Relaxed structures from a DFT study of COOH adsorbed on Ru(0001) precovered with 1.3 PhEt per nm²

They can include metastable forms and reference structures, such as a clean host or a free molecule. Learned potentials proposed many of the starting structures, and made any amorphous part.

A slab (C17H21O2Ru100), relaxed in rev-vdW-DF2 with the first 50 atoms held:
140
Lattice="13.5531 0 0 -6.7765 11.7373 0 0 0 25" pbc="T T F"
Ru 0 1.565 6
Ru 2.711 1.565 6
Ru 5.421 1.565 6
Ru 8.132 1.565 6
Ru 10.842 1.565 6
Ru -1.355 3.912 6
Ru 1.355 3.912 6
Ru 4.066 3.912 6
Ru 6.777 3.912 6
Ru 9.487 3.912 6
Ru -2.711 6.26 6
Ru 0 6.26 6
Ru 2.711 6.26 6
Ru 5.421 6.26 6
Ru 8.132 6.26 6
Ru -4.066 8.607 6
Ru -1.355 8.607 6
Ru 1.355 8.607 6
Ru 4.066 8.607 6
Ru 6.776 8.607 6
Ru -5.421 10.955 6
Ru -2.711 10.955 6
Ru 0 10.955 6
Ru 2.711 10.955 6
Ru 5.421 10.955 6
Ru 1.355 0.782 8.138
Ru 4.066 0.782 8.138
Ru 6.777 0.782 8.138
Ru 9.487 0.782 8.138
Ru 12.198 0.782 8.138
Ru 0 3.13 8.138
Ru 2.711 3.13 8.138
Ru 5.421 3.13 8.138
Ru 8.132 3.13 8.138
Ru 10.843 3.13 8.138
Ru -1.355 5.477 8.138
Ru 1.355 5.477 8.138
Ru 4.066 5.477 8.138
Ru 6.777 5.477 8.138
Ru 9.487 5.477 8.138
Ru -2.711 7.825 8.138
Ru 0 7.825 8.138
Ru 2.711 7.825 8.138
Ru 5.421 7.825 8.138
Ru 8.132 7.825 8.138
Ru -4.066 10.172 8.138
Ru -1.355 10.172 8.138
Ru 1.355 10.172 8.138
Ru 4.066 10.172 8.138
Ru 6.777 10.172 8.138
Ru 5.429 1.55 10.249
Ru -0.007 6.258 10.244
Ru 6.775 8.613 10.246
Ru -0.004 1.565 10.272
Ru 2.717 1.571 10.278
Ru 8.125 1.566 10.269
Ru 10.845 1.57 10.284
Ru -1.351 3.921 10.277
Ru 1.35 3.914 10.277
Ru 4.071 3.906 10.26
Ru 6.78 3.904 10.267
Ru 9.49 3.91 10.271
Ru -2.707 6.26 10.268
Ru 2.711 6.269 10.277
Ru 5.424 6.256 10.273
Ru 8.126 6.257 10.281
Ru -4.069 8.611 10.29
Ru -1.357 8.601 10.279
Ru 1.359 8.607 10.274
Ru 4.067 8.614 10.289
Ru -5.421 10.95 10.276
Ru -2.711 10.954 10.289
Ru 0.002 10.955 10.267
Ru 2.709 10.957 10.284
Ru 5.419 10.955 10.278
Ru 1.371 0.827 12.325
Ru 4.062 0.774 12.336
Ru 6.78 0.781 12.341
Ru 9.485 0.784 12.341
Ru 12.18 0.824 12.332
Ru 2.714 3.085 12.319
Ru 8.143 3.121 12.336
Ru 10.81 3.107 12.334
Ru 6.814 5.446 12.321
Ru 9.481 5.442 12.324
Ru 4.075 5.457 12.346
Ru -2.715 7.84 12.336
Ru 2.705 7.855 12.337
Ru -1.362 10.196 12.331
Ru 1.358 10.212 12.331
Ru 0.007 3.087 12.352
Ru 5.41 3.138 12.412
Ru -1.403 5.464 12.44
Ru 1.373 5.46 12.352
Ru 5.4 7.821 12.358
Ru 8.148 7.811 12.368
Ru 0.003 7.851 12.368
Ru -4.02 10.202 12.352
Ru 4.016 10.201 12.357
Ru 6.786 10.226 12.415
C 5.015 3.841 14.267
C 0.059 4.744 14.393
O 4.396 4.939 14.443
C 5.473 9.394 14.42
C 7.93 9.512 14.45
C 1.275 5.522 14.489
C -1.312 6.781 14.488
C 1.167 6.96 14.466
C 6.8 7.299 14.478
C -0.117 7.607 14.514
C 5.515 7.948 14.501
C 8.018 8.065 14.509
C -1.255 5.341 14.586
H 9.437 5.401 14.643
C 6.668 10.205 14.556
H 0.144 3.675 14.665
H 4.52 9.881 14.691
H -4.722 10.077 14.741
H 6.842 6.246 14.786
H -2.245 7.274 14.793
H 2.047 7.546 14.765
H 12.486 0.355 14.919
H 11.18 3.535 14.896
H 2.179 5.065 14.898
H 4.667 7.404 14.923
H -0.19 8.609 14.945
H 0.7 0.399 15.021
H 8.907 7.624 14.96
H 5.838 2.397 15.123
C 6.592 11.525 15.284
O 5.382 3.219 15.407
C -2.256 4.525 15.387
C 9.93 5.148 15.609
H 9.258 4.441 16.118
H 9.986 6.065 16.216
H -1.798 4.316 16.375
C 6.504 11.346 16.805
H 5.609 10.77 17.084
H -6.168 10.811 17.19
H -0.326 0.585 17.31

A slab (C17H21O2Ru100), relaxed in rev-vdW-DF2 with the first 50 atoms held:
140
Lattice="13.5531 0 0 -6.7765 11.7373 0 0 0 25" pbc="T T F"
Ru 0 1.565 6
Ru 2.711 1.565 6
Ru 5.421 1.565 6
Ru 8.132 1.565 6
Ru 10.842 1.565 6
Ru -1.355 3.912 6
Ru 1.355 3.912 6
Ru 4.066 3.912 6
Ru 6.777 3.912 6
Ru 9.487 3.912 6
Ru -2.711 6.26 6
Ru 0 6.26 6
Ru 2.711 6.26 6
Ru 5.421 6.26 6
Ru 8.132 6.26 6
Ru -4.066 8.607 6
Ru -1.355 8.607 6
Ru 1.355 8.607 6
Ru 4.066 8.607 6
Ru 6.776 8.607 6
Ru -5.421 10.955 6
Ru -2.711 10.955 6
Ru 0 10.955 6
Ru 2.711 10.955 6
Ru 5.421 10.955 6
Ru 1.355 0.782 8.138
Ru 4.066 0.782 8.138
Ru 6.777 0.782 8.138
Ru 9.487 0.782 8.138
Ru 12.198 0.782 8.138
Ru 0 3.13 8.138
Ru 2.711 3.13 8.138
Ru 5.421 3.13 8.138
Ru 8.132 3.13 8.138
Ru 10.843 3.13 8.138
Ru -1.355 5.477 8.138
Ru 1.355 5.477 8.138
Ru 4.066 5.477 8.138
Ru 6.777 5.477 8.138
Ru 9.487 5.477 8.138
Ru -2.711 7.825 8.138
Ru 0 7.825 8.138
Ru 2.711 7.825 8.138
Ru 5.421 7.825 8.138
Ru 8.132 7.825 8.138
Ru -4.066 10.172 8.138
Ru -1.355 10.172 8.138
Ru 1.355 10.172 8.138
Ru 4.066 10.172 8.138
Ru 6.777 10.172 8.138
Ru 5.429 1.552 10.249
Ru -0.005 6.259 10.241
Ru 6.775 8.612 10.245
Ru -0.004 1.565 10.275
Ru 2.716 1.571 10.281
Ru 8.124 1.566 10.269
Ru 10.844 1.567 10.282
Ru -1.351 3.916 10.275
Ru 1.351 3.914 10.278
Ru 4.071 3.905 10.261
Ru 6.779 3.904 10.269
Ru 9.489 3.911 10.269
Ru -2.707 6.26 10.266
Ru 2.712 6.269 10.277
Ru 5.424 6.256 10.273
Ru 8.13 6.256 10.285
Ru -4.068 8.612 10.289
Ru -1.358 8.604 10.277
Ru 1.359 8.606 10.278
Ru 4.067 8.613 10.289
Ru -5.421 10.948 10.277
Ru -2.712 10.954 10.288
Ru 0.001 10.956 10.267
Ru 2.709 10.957 10.285
Ru 5.42 10.954 10.28
Ru 1.369 0.824 12.328
Ru 4.06 0.774 12.336
Ru 6.781 0.783 12.34
Ru 9.486 0.785 12.341
Ru 12.179 0.821 12.334
Ru -0.001 3.084 12.35
Ru 2.707 3.088 12.321
Ru 8.146 3.128 12.338
Ru 10.806 3.107 12.331
Ru 6.818 5.445 12.327
Ru 9.484 5.443 12.321
Ru 4.073 5.455 12.346
Ru -2.711 7.841 12.341
Ru 2.708 7.853 12.34
Ru -1.362 10.206 12.329
Ru 1.36 10.211 12.331
Ru 5.407 3.137 12.416
Ru -1.388 5.451 12.406
Ru 1.37 5.465 12.353
Ru 5.4 7.816 12.36
Ru 8.156 7.808 12.368
Ru -0.001 7.859 12.368
Ru -4.015 10.2 12.354
Ru 4.016 10.201 12.356
Ru 6.782 10.219 12.408
C 4.988 3.835 14.268
C -0.075 4.809 14.431
O 4.363 4.931 14.441
C -1.261 6.969 14.434
C 5.506 9.386 14.426
C 7.968 9.428 14.447
C -1.33 5.522 14.544
C 1.205 5.483 14.495
C 1.219 6.924 14.461
C 6.771 7.253 14.472
C -0.005 7.683 14.513
C 5.507 7.94 14.503
C 8.013 7.982 14.513
C 6.725 10.162 14.55
H -0.088 3.743 14.717
H -2.163 7.531 14.728
H 4.569 9.9 14.703
H -4.669 9.969 14.735
H 6.783 6.197 14.774
H 2.146 7.434 14.758
H 2.068 4.957 14.911
H 4.645 7.419 14.925
H 0.008 8.689 14.939
H 0.806 0.338 15.01
H 12.59 0.325 14.956
H 11.004 3.822 15.026
H 10.122 5.347 14.965
H 8.888 7.504 14.96
H 5.812 2.395 15.131
C -2.476 4.892 15.301
C 6.694 11.478 15.292
O 5.346 3.213 15.41
C -2.325 5.04 16.821
C 6.647 11.286 16.814
H -2.285 6.1 17.115
H 5.751 10.721 17.113
H -1.4 4.559 17.172
H -6.023 10.734 17.169
H -0.152 0.52 17.328
H 10.381 4.572 17.344

A slab (C17H21O2Ru100), relaxed in rev-vdW-DF2 with the first 50 atoms held:
140
Lattice="13.5531 0 0 -6.7765 11.7373 0 0 0 25" pbc="T T F"
Ru 0 1.565 6
Ru 2.711 1.565 6
Ru 5.421 1.565 6
Ru 8.132 1.565 6
Ru 10.842 1.565 6
Ru -1.355 3.912 6
Ru 1.355 3.912 6
Ru 4.066 3.912 6
Ru 6.777 3.912 6
Ru 9.487 3.912 6
Ru -2.711 6.26 6
Ru 0 6.26 6
Ru 2.711 6.26 6
Ru 5.421 6.26 6
Ru 8.132 6.26 6
Ru -4.066 8.607 6
Ru -1.355 8.607 6
Ru 1.355 8.607 6
Ru 4.066 8.607 6
Ru 6.776 8.607 6
Ru -5.421 10.955 6
Ru -2.711 10.955 6
Ru 0 10.955 6
Ru 2.711 10.955 6
Ru 5.421 10.955 6
Ru 1.355 0.782 8.138
Ru 4.066 0.782 8.138
Ru 6.777 0.782 8.138
Ru 9.487 0.782 8.138
Ru 12.198 0.782 8.138
Ru 0 3.13 8.138
Ru 2.711 3.13 8.138
Ru 5.421 3.13 8.138
Ru 8.132 3.13 8.138
Ru 10.843 3.13 8.138
Ru -1.355 5.477 8.138
Ru 1.355 5.477 8.138
Ru 4.066 5.477 8.138
Ru 6.777 5.477 8.138
Ru 9.487 5.477 8.138
Ru -2.711 7.825 8.138
Ru 0 7.825 8.138
Ru 2.711 7.825 8.138
Ru 5.421 7.825 8.138
Ru 8.132 7.825 8.138
Ru -4.066 10.172 8.138
Ru -1.355 10.172 8.138
Ru 1.355 10.172 8.138
Ru 4.066 10.172 8.138
Ru 6.777 10.172 8.138
Ru 5.429 1.552 10.25
Ru -0.005 6.259 10.241
Ru 6.775 8.612 10.245
Ru -0.004 1.565 10.275
Ru 2.716 1.571 10.281
Ru 8.124 1.566 10.269
Ru 10.844 1.567 10.282
Ru -1.351 3.916 10.275
Ru 1.351 3.914 10.278
Ru 4.071 3.905 10.261
Ru 6.779 3.904 10.269
Ru 9.489 3.911 10.269
Ru -2.707 6.26 10.266
Ru 2.712 6.269 10.277
Ru 5.424 6.256 10.273
Ru 8.13 6.257 10.285
Ru -4.068 8.612 10.288
Ru -1.358 8.604 10.277
Ru 1.359 8.606 10.278
Ru 4.067 8.613 10.289
Ru -5.421 10.948 10.278
Ru -2.712 10.954 10.288
Ru 0.002 10.956 10.267
Ru 2.709 10.957 10.285
Ru 5.42 10.954 10.28
Ru 1.369 0.823 12.328
Ru 4.06 0.774 12.336
Ru 6.78 0.783 12.34
Ru 9.486 0.785 12.341
Ru 12.179 0.822 12.333
Ru -0.001 3.084 12.35
Ru 2.707 3.088 12.322
Ru 8.146 3.128 12.338
Ru 10.806 3.106 12.331
Ru 6.817 5.445 12.327
Ru 9.484 5.443 12.321
Ru 4.073 5.455 12.346
Ru -2.711 7.841 12.341
Ru 2.708 7.854 12.34
Ru -1.362 10.206 12.329
Ru 1.361 10.212 12.331
Ru 5.407 3.137 12.416
Ru -1.388 5.45 12.405
Ru 1.369 5.465 12.352
Ru 5.4 7.816 12.361
Ru 8.157 7.808 12.368
Ru 0 7.86 12.368
Ru -4.014 10.2 12.354
Ru 4.016 10.201 12.356
Ru 6.781 10.219 12.407
C 4.986 3.835 14.268
C -0.077 4.813 14.433
O 4.362 4.931 14.441
C -1.268 6.971 14.432
C 5.515 9.394 14.429
C 7.978 9.416 14.444
C -1.334 5.524 14.544
C 1.202 5.49 14.495
C 1.212 6.931 14.461
C 6.763 7.251 14.471
C -0.014 7.688 14.514
C 5.504 7.948 14.504
C 8.011 7.97 14.512
C 6.74 10.16 14.55
H -0.087 3.747 14.719
H -2.172 7.531 14.725
H 4.583 9.915 14.708
H -4.655 9.95 14.73
H 6.766 6.195 14.773
H 2.138 7.444 14.759
H 2.066 4.967 14.912
H 4.639 7.433 14.926
H -0.004 8.694 14.938
H 0.834 0.334 14.994
H 12.617 0.326 14.97
H 11.006 3.82 15.027
H 10.117 5.341 14.954
H 8.882 7.485 14.96
H 5.81 2.394 15.131
C -2.481 4.892 15.298
C 6.725 11.476 15.291
O 5.344 3.212 15.41
C -2.341 5.047 16.818
C 6.705 11.286 16.814
H -2.31 6.109 17.107
H 5.814 10.722 17.13
H -1.415 4.574 17.177
H -5.959 10.733 17.153
H -0.084 0.521 17.327
H 10.365 4.577 17.337

A slab (C17H21O2Ru100), relaxed in rev-vdW-DF2 with the first 50 atoms held:
140
Lattice="13.5531 0 0 -6.7765 11.7373 0 0 0 25" pbc="T T F"
Ru 0 1.565 6
Ru 2.711 1.565 6
Ru 5.421 1.565 6
Ru 8.132 1.565 6
Ru 10.842 1.565 6
Ru -1.355 3.912 6
Ru 1.355 3.912 6
Ru 4.066 3.912 6
Ru 6.777 3.912 6
Ru 9.487 3.912 6
Ru -2.711 6.26 6
Ru 0 6.26 6
Ru 2.711 6.26 6
Ru 5.421 6.26 6
Ru 8.132 6.26 6
Ru -4.066 8.607 6
Ru -1.355 8.607 6
Ru 1.355 8.607 6
Ru 4.066 8.607 6
Ru 6.776 8.607 6
Ru -5.421 10.955 6
Ru -2.711 10.955 6
Ru 0 10.955 6
Ru 2.711 10.955 6
Ru 5.421 10.955 6
Ru 1.355 0.782 8.138
Ru 4.066 0.782 8.138
Ru 6.777 0.782 8.138
Ru 9.487 0.782 8.138
Ru 12.198 0.782 8.138
Ru 0 3.13 8.138
Ru 2.711 3.13 8.138
Ru 5.421 3.13 8.138
Ru 8.132 3.13 8.138
Ru 10.843 3.13 8.138
Ru -1.355 5.477 8.138
Ru 1.355 5.477 8.138
Ru 4.066 5.477 8.138
Ru 6.777 5.477 8.138
Ru 9.487 5.477 8.138
Ru -2.711 7.825 8.138
Ru 0 7.825 8.138
Ru 2.711 7.825 8.138
Ru 5.421 7.825 8.138
Ru 8.132 7.825 8.138
Ru -4.066 10.172 8.138
Ru -1.355 10.172 8.138
Ru 1.355 10.172 8.138
Ru 4.066 10.172 8.138
Ru 6.777 10.172 8.138
Ru 5.423 1.547 10.243
Ru -0.007 1.563 10.275
Ru 2.72 1.568 10.278
Ru 8.126 1.573 10.277
Ru 10.848 1.561 10.278
Ru -1.359 3.919 10.26
Ru 1.352 3.912 10.276
Ru 4.068 3.903 10.27
Ru 6.782 3.905 10.266
Ru 9.488 3.916 10.266
Ru -2.703 6.255 10.266
Ru -0.004 6.254 10.279
Ru 2.713 6.266 10.289
Ru 5.411 6.261 10.283
Ru 8.136 6.265 10.29
Ru -4.066 8.606 10.277
Ru -1.36 8.605 10.272
Ru 1.354 8.61 10.28
Ru 4.059 8.617 10.256
Ru 6.775 8.61 10.263
Ru -5.421 10.954 10.273
Ru -2.708 10.956 10.276
Ru -0.002 10.953 10.278
Ru 2.71 10.954 10.28
Ru 5.424 10.953 10.263
Ru 1.378 0.803 12.325
Ru 4.066 0.769 12.335
Ru 6.777 0.787 12.335
Ru 9.448 0.778 12.314
Ru 12.211 0.776 12.318
Ru 0.024 3.11 12.322
Ru 2.676 3.113 12.33
Ru 8.122 3.106 12.33
Ru 1.37 5.481 12.322
Ru 6.791 5.477 12.3
Ru 0.021 7.846 12.323
Ru 2.686 7.817 12.322
Ru 8.142 7.839 12.316
Ru -2.717 7.862 12.323
Ru -4.029 10.19 12.328
Ru -1.353 10.17 12.339
Ru 1.316 10.195 12.332
Ru 5.407 3.132 12.406
Ru 10.835 3.073 12.425
Ru 4.061 5.448 12.363
Ru 9.454 5.501 12.445
Ru 5.422 7.793 12.411
Ru 4.015 10.193 12.447
Ru 6.831 10.191 12.427
Ru -1.307 5.51 12.45
C 5.08 3.858 14.267
O 4.489 4.966 14.448
C 10.134 3.413 14.524
C 11.564 3.391 14.516
C -1.237 4.645 14.522
C 9.425 4.691 14.529
C -3.382 5.914 14.532
C 6.1 8.113 14.508
C 4.669 8.173 14.5
C 6.878 9.351 14.514
C 6.207 10.616 14.52
C 4.744 10.665 14.52
C -1.913 5.909 14.573
C 3.963 9.46 14.56
H 9.601 2.543 14.918
H 12.073 2.505 14.905
H -0.215 4.605 14.913
H 8.41 4.699 14.938
H -3.87 6.808 14.932
H 6.569 7.212 14.914
H 4.133 7.297 14.878
H 7.897 9.31 14.909
H 6.74 11.48 14.924
H 4.28 11.57 14.927
H -0.179 7.103 15.024
H -1.692 8.019 14.972
H 2.013 8.631 14.953
H 5.883 2.392 15.104
H 2.085 10.394 15.061
C -1.248 7.061 15.304
C 2.641 9.47 15.305
O 5.476 3.236 15.399
C -1.384 6.924 16.826
C 2.845 9.361 16.823
H -2.442 6.896 17.13
H 3.37 8.43 17.085
H -0.906 6 17.183
H 3.44 10.204 17.204
H -0.908 7.775 17.336
H 1.877 9.363 17.345
